Relaxed crystal structures

RbK4I4Br (I4/m), relaxed in r2SCAN+rVV10:
{"group": "I4/m", "cell": {"a": 11.04, "c": 6.967}, "sites": [["Rb", "2a", 0, 0, 0], ["K", "8h", 0.2118, 0.4009, 0], ["I", "8h", 0.0988, 0.6927, 0], ["Br", "2b", 0, 0, 0.5]]}

KIBr2 (Pnma), relaxed in r2SCAN+rVV10:
{"group": "Pnma", "cell": {"a": 10.004, "b": 6.196, "c": 8.771}, "sites": [["K", "4c", 0.835, 0.25, 0.4789], ["Br", "4c", 0.1547, 0.25, 0.3413], ["I", "4c", 0.3736, 0.25, 0.5394], ["Br", "4c", 0.5757, 0.25, 0.7378]]}

KBr3 (Pnma), relaxed in r2SCAN+rVV10:
{"group": "Pnma", "cell": {"a": 9.618, "b": 5.985, "c": 8.761}, "sites": [["K", "4c", 0.8271, 0.25, 0.4701], ["Br", "4c", 0.1601, 0.25, 0.355], ["Br", "4c", 0.3738, 0.25, 0.5482], ["Br", "4c", 0.5704, 0.25, 0.733]]}

Rb2I3Br3 (Pmn21), relaxed in r2SCAN+rVV10:
{"group": "Pmn2_1", "cell": {"a": 6.303, "b": 10.462, "c": 9.162}, "sites": [["Rb", "2a", 0, 0.5921, 0.465], ["Rb", "2a", 0, 0.0818, 0.0359], ["Br", "2a", 0, 0.904, 0.3485], ["I", "2a", 0, 0.1205, 0.5409], ["I", "2a", 0, 0.3292, 0.7353], ["Br", "2a", 0, 0.4172, 0.1436], ["I", "2a", 0, 0.626, 0.9508], ["Br", "2a", 0, 0.8199, 0.7608]]}

Rb2I3Br3 (Pmc21), relaxed in r2SCAN+rVV10:
{"group": "Pmc2_1", "cell": {"a": 6.297, "b": 18.383, "c": 10.415}, "sites": [["Rb", "2a", 0, 0.8483, 0.836], ["Br", "2a", 0, 0.7963, 0.1526], ["I", "2a", 0, 0.8956, 0.3687], ["I", "2a", 0, 0.9935, 0.5768], ["Rb", "2b", 0.5, 0.8914, 0.1561], ["Br", "2b", 0.5, 0.9473, 0.8393], ["I", "2b", 0.5, 0.8497, 0.6256], ["I", "2b", 0.5, 0.7526, 0.415], ["Rb", "2a", 0, 0.3653, 0.8216], ["Br", "2a", 0, 0.3068, 0.1534], ["I", "2a", 0, 0.4002, 0.3647], ["Br", "2a", 0, 0.4939, 0.5613], ["Rb", "2b", 0.5, 0.3946, 0.1572], ["Br", "2b", 0.5, 0.4496, 0.8269], ["I", "2b", 0.5, 0.3552, 0.6134], ["Br", "2b", 0.5, 0.2612, 0.419]]}
